Relaxed surfaces of KBa2RuNb2O9 (P-3m1)

Miller indices refer to the conventional cell with roughly a = 5.7 Å, c = 7.0 Å. A slab's termination, or an adsorbate's site, needn't be the most stable one. Unless it was free, the lattice is the bulk crystal's, which may come from another functional.

A (01-12) slab (8 Ba, 4 K, 8 Nb, 36 O and 4 Ru atoms, net moment 4 μB), relaxed in r2SCAN:
60
Lattice="5.6952 0 0 0 12.1005 0 0 0 27.2263" pbc="T T F"
O 2.892 3.663 7.281
Ba 0.045 8.616 8.441
O 2.889 8.599 8.433
Nb 2.894 2.409 8.527
O 1.379 1.339 8.77
O 4.406 1.34 8.775
K 2.9 5.944 9.132
O 0.066 6.149 9.39
Ru 0.044 12.064 9.38
O 1.459 10.69 9.758
O 4.323 10.688 9.767
Nb 2.891 9.395 10.101
O 2.901 3.371 10.171
Ba 0.05 3.404 10.32
O 1.462 8.097 10.774
O 4.333 8.089 10.761
O 0.031 0.673 11.23
Nb 0.047 6.689 11.198
Ba 2.89 0.553 11.279
O 1.478 5.372 11.703
O 4.367 5.39 11.722
Ru 2.9 4.039 12.195
K 0.042 10.041 12.193
O 2.877 10.092 12.254
O 1.427 2.65 12.604
O 4.324 2.661 12.584
Nb 0.053 1.366 13.139
Ba 2.901 7.376 13.097
O 0.059 7.374 13.167
O 1.45 12.083 13.611
O 4.298 12.079 13.615
Ba 0.054 4.686 14.129
O 2.906 4.688 14.06
Nb 2.9 10.696 14.087
O 1.476 9.401 14.643
O 4.275 9.412 14.623
O 0.03 1.971 14.972
K 2.889 2.021 15.034
Ru 0.052 8.023 15.031
O 1.52 6.672 15.504
O 4.326 6.69 15.523
Ba 0.043 11.509 15.947
Nb 2.894 5.373 16.028
O 2.878 11.389 15.997
O 1.485 3.974 16.466
O 4.31 3.965 16.452
Ba 2.898 8.658 16.906
Nb 0.043 2.667 17.126
O 0.054 8.692 17.055
O 1.476 1.374 17.459
O 4.306 1.372 17.469
O 2.914 5.913 17.836
Ru 2.892 12.099 17.846
K 0.053 6.118 18.094
O 1.558 10.722 18.451
O 4.227 10.723 18.456
Nb 0.046 9.653 18.7
Ba 2.892 3.446 18.785
O 0.041 3.463 18.793
O 0.044 8.4 19.946

A (01-12) slab (8 Ba, 4 K, 8 Nb, 36 O and 4 Ru atoms, net moment 4 μB), relaxed in r2SCAN with the first 25 atoms held:
60
Lattice="5.6952 0 0 0 12.1005 0 0 0 26.7553" pbc="T T F"
O 1.448 10.74 11.228
O 4.247 10.74 11.228
O 2.848 3.336 11.69
Ba 0 3.364 11.699
Nb 2.848 9.429 11.679
O 1.424 8.061 12.185
O 4.271 8.061 12.185
O 0 0.684 12.68
Ba 2.848 0.657 12.671
Nb 0 6.693 12.691
O 1.4 5.381 13.142
O 4.295 5.381 13.142
Ru 2.848 4.021 13.613
K 0 10.071 13.613
O 2.848 10.071 13.613
O 1.4 2.661 14.084
O 4.295 2.661 14.084
Nb 0 1.349 14.535
O 0 7.357 14.546
Ba 2.848 7.384 14.556
O 1.424 12.081 15.041
O 4.271 12.081 15.041
Ba 0 4.678 15.527
O 2.848 4.705 15.537
Nb 2.848 10.713 15.548
K 0 1.863 7.897
O 2.848 1.886 8.018
O 1.211 6.783 8.246
O 4.484 6.783 8.246
Ru 2.848 7.594 8.167
Ba 2.848 11.486 8.849
O 0 11.389 8.932
Nb 0 5.381 8.966
O 1.39 4.083 9.206
O 4.305 4.083 9.206
Nb 2.848 2.63 9.709
Ba 0 8.847 9.794
O 2.848 8.761 9.762
O 1.433 1.386 10.277
O 4.262 1.386 10.277
Ru 0 0.005 10.738
O 0 6.056 10.716
K 2.848 5.952 10.876
O 1.444 9.367 15.934
O 4.251 9.367 15.934
O 0 2.058 16.461
Ru 0 8.087 16.53
K 2.848 1.861 16.721
O 1.508 6.793 16.993
O 4.187 6.793 16.993
Nb 2.848 5.249 17.306
O 2.848 11.166 17.372
Ba 0 11.491 17.613
O 1.424 4.227 17.976
O 4.271 4.227 17.976
O 0 8.862 18.217
Nb 0 2.595 18.344
Ba 2.848 8.709 18.273
O 1.32 1.525 18.869
O 4.375 1.525 18.869

A (10-10) slab (6 Ba, 3 K, 6 Nb, 27 O and 3 Ru atoms, net moment 3 μB), relaxed in r2SCAN:
45
Lattice="5.6952 0 0 0 7.0083 0 0 0 30.5965" pbc="T T F"
O 5.632 3.758 7.456
Ba 5.632 1.313 8.605
O 2.784 1.288 8.816
Nb 5.632 4.794 8.918
O 1.372 5.918 9.288
O 4.196 5.918 9.287
Ru 2.784 0.096 10.231
O 5.632 3.512 10.287
K 2.784 3.488 10.38
O 1.317 1.181 11.174
O 4.251 1.181 11.174
O 2.784 5.8 11.974
Nb 5.632 2.258 12.072
Ba 5.632 5.866 12.09
O 1.348 3.494 12.789
O 4.22 3.494 12.789
O 5.632 1.182 13.625
Nb 2.784 4.727 13.639
Ba 2.784 1.174 13.669
O 1.397 5.822 14.425
O 4.172 5.822 14.425
Ru 5.632 0 15.298
O 2.784 3.504 15.298
K 5.632 3.504 15.298
O 1.397 1.186 16.171
O 4.172 1.186 16.171
Ba 2.784 5.835 16.928
Nb 2.784 2.281 16.957
O 5.632 5.827 16.972
O 1.348 3.514 17.807
O 4.22 3.514 17.808
Ba 5.632 1.142 18.506
Nb 5.632 4.75 18.525
O 2.784 1.208 18.622
O 1.317 5.827 19.423
O 4.251 5.828 19.423
K 2.784 3.52 20.216
O 5.632 3.496 20.309
Ru 2.784 6.913 20.365
O 1.372 1.09 21.309
O 4.196 1.09 21.309
Nb 5.632 2.214 21.679
O 2.784 5.72 21.781
Ba 5.632 5.696 21.992
O 5.632 3.25 23.14

A (01-11) slab (6 Ba, 3 K, 6 Nb, 27 O and 3 Ru atoms, net moment 3 μB), relaxed in r2SCAN with the first 15 atoms held:
45
Lattice="5.6952 0 0 -2.8476 8.5698 0 0 0 25.9298" pbc="T T F"
O 0 5.673 11.933
Ba 0 2.82 11.965
O 2.848 2.843 11.983
Ba 2.848 5.696 11.952
K 0 8.543 11.958
O 2.848 8.543 11.958
O 1.424 1.392 13.975
O 4.271 1.392 13.975
Nb 2.848 2.851 13.954
O 1.448 4.238 13.966
O 4.247 4.238 13.966
Ru 0 5.677 13.975
O -1.448 7.117 13.984
O 1.448 7.117 13.984
Nb 2.848 8.503 13.996
O 0 0.054 7.956
O 2.848 2.742 7.985
Ba 0 2.885 8.02
K 2.848 5.632 7.968
O 0 5.707 7.997
Ba 0 8.536 8.009
O 1.4 1.39 9.917
O 4.295 1.39 9.917
Ru 2.848 2.825 9.913
O -1.401 4.26 9.935
O 1.401 4.26 9.935
Nb 0 5.663 9.915
O -1.427 7.139 9.918
O 1.427 7.139 9.918
Nb 2.848 8.564 9.89
O 2.848 2.835 16.037
O 2.848 8.519 15.983
K 0 2.785 16.065
O 0 5.616 16.064
Ba 2.848 5.697 16.063
Ba 0 8.51 16.07
Nb 2.848 2.755 17.931
Nb 0 5.667 17.917
O 1.466 1.417 18.032
O 4.23 1.417 18.032
O -1.39 7.058 18.013
O 1.39 7.058 18.013
Ru 2.848 8.544 17.985
O 1.44 4.248 18.11
O 4.255 4.248 18.11

A (11-22) slab (10 Ba, 5 K, 10 Nb, 45 O and 5 Ru atoms, net moment 7 μB), relaxed in r2SCAN with the first 27 atoms held:
75
Lattice="9.0306 0 0 0 9.8644 0 0 0 26.8122" pbc="T T F"
O 3.67 0.836 11.55
O 3.639 5.768 11.588
Ru 1.847 0 11.935
O 6.362 0 11.935
K 6.362 4.932 11.935
O 0.055 4.096 12.282
O 0.025 9.028 12.32
Ba 2.763 3.288 12.679
O 2.756 8.193 12.674
Nb 7.298 8.22 12.695
O 5.464 2.466 13.04
O 5.464 7.398 13.04
Ba 8.166 1.644 13.401
Nb 3.631 6.576 13.385
O 8.173 6.604 13.406
O 1.843 0.836 13.798
O 1.874 5.768 13.76
K 4.567 0 14.145
Ru 0.051 4.932 14.145
O 4.567 4.932 14.145
O 7.259 4.096 14.53
O 7.29 9.028 14.492
O 0.961 3.26 14.884
Nb 5.502 3.288 14.905
Ba 0.967 8.22 14.889
O 3.669 2.466 15.25
O 3.669 7.398 15.25
O 2.217 9.225 7.232
O 6.368 7.927 8.196
Ba 6.508 3.08 8.345
O 9.017 7.272 8.421
Nb 1.742 7.956 8.397
O 9.006 2.325 8.734
O 2.939 6.571 8.764
Ba 2.609 1.559 8.916
Nb 7.167 6.599 9.058
O 5.586 5.515 9.189
O 5.407 0.883 9.381
O 8.191 4.834 9.562
Ru 3.701 4.851 9.574
K 8.047 9.849 9.636
O 1.865 4.052 10.026
O 1.85 8.96 10
O 4.526 3.222 10.369
Nb 0.094 3.253 10.375
Ba 4.565 8.223 10.421
O 7.222 2.478 10.81
O 7.239 7.345 10.797
Nb 5.4 1.624 11.141
O 0.978 1.637 11.181
Ba 0.964 6.426 11.275
Ba 6.349 6.696 15.531
O 6.348 1.712 15.649
Nb 1.847 1.655 15.659
O 0.043 0.824 15.988
O 9.02 5.772 16.046
O 2.782 9.847 16.245
K 2.714 4.919 16.419
Ru 7.251 0.032 16.476
O 5.469 4.093 16.817
O 5.424 9.032 16.798
O 8.117 8.223 17.191
Ba 8.391 3.265 17.265
Nb 3.655 8.397 17.26
O 1.913 2.324 17.412
O 1.762 7.56 17.459
Nb 0.145 6.568 17.715
Ba 4.578 1.704 17.935
O 7.236 0.937 18.062
O 4.195 6.548 18.083
Ru 5.589 5.436 18.196
O 7.333 5.668 18.481
K 0.846 0.079 18.637
O 0.809 5.192 18.653
O 3.503 9.343 18.785
